Relaxed surfaces of SrRh2Ge2 (I4/mmm)

Miller indices refer to the conventional cell with roughly a = 4.2 Å, c = 10.7 Å. A slab's termination, or an adsorbate's site, needn't be the most stable one. Unless it was free, the lattice is the bulk crystal's, which may come from another functional.

A (001) slab with Sr beyond the crystal's formula (4 Ge, 4 Rh and 3 Sr atoms), relaxed in r2SCAN:
11
Lattice="4.1899 0 0 0 4.1899 0 0 0 26.2639" pbc="T T F"
Sr 0 0 7.869
Ge 2.095 2.095 9.065
Rh 2.095 0 10.399
Rh 0 2.095 10.399
Ge 0 0 11.66
Sr 2.095 2.095 13.132
Ge 0 0 14.604
Rh 2.095 0 15.865
Rh 0 2.095 15.865
Ge 2.095 2.095 17.199
Sr 0 0 18.395

A (001) slab (8 Ge, 8 Rh and 4 Sr atoms), relaxed in r2SCAN:
20
Lattice="5.9254 0 0 0 5.9254 0 0 0 26.2639" pbc="T T F"
Sr 0 0 7.985
Ge 2.963 0 9.136
Ge 0 2.963 9.136
Rh 1.49 1.49 10.419
Rh 4.436 1.49 10.419
Rh 1.49 4.436 10.419
Rh 4.436 4.436 10.419
Ge 0 0 11.646
Ge 2.963 2.963 11.669
Sr 2.963 0 13.132
Sr 0 2.963 13.132
Ge 0 0 14.618
Ge 2.963 2.963 14.595
Rh 1.49 1.49 15.845
Rh 4.436 1.49 15.845
Rh 1.49 4.436 15.845
Rh 4.436 4.436 15.845
Ge 2.963 0 17.128
Ge 0 2.963 17.128
Sr 0 0 18.279

A (001) slab with Ge2Rh2 beyond the crystal's formula (6 Ge, 6 Rh and 2 Sr atoms), relaxed in r2SCAN:
14
Lattice="4.1899 0 0 0 4.1899 0 0 0 28.7936" pbc="T T F"
Ge 0 0 7.847
Rh 2.095 0 9.059
Rh 0 2.095 9.059
Ge 2.095 2.095 10.268
Sr 0 0 11.692
Ge 2.095 2.095 13.127
Rh 2.095 0 14.397
Rh 0 2.095 14.397
Ge 0 0 15.667
Sr 2.095 2.095 17.102
Ge 0 0 18.525
Rh 2.095 0 19.735
Rh 0 2.095 19.735
Ge 2.095 2.095 20.947

A (001) slab with Ge6Sr beyond the crystal's formula (8 Ge, 2 Rh and 2 Sr atoms), relaxed in r2SCAN:
12
Lattice="4.1899 0 0 0 4.1899 0 0 0 26.2639" pbc="T T F"
Ge 2.095 0 7.466
Ge 0 2.095 7.466
Ge 0 0 9.107
Sr 2.095 2.095 10.414
Ge 0 0 11.874
Rh 2.095 0 13.132
Rh 0 2.095 13.132
Ge 2.095 2.095 14.39
Sr 0 0 15.85
Ge 2.095 2.095 17.157
Ge 2.095 0 18.798
Ge 0 2.095 18.798
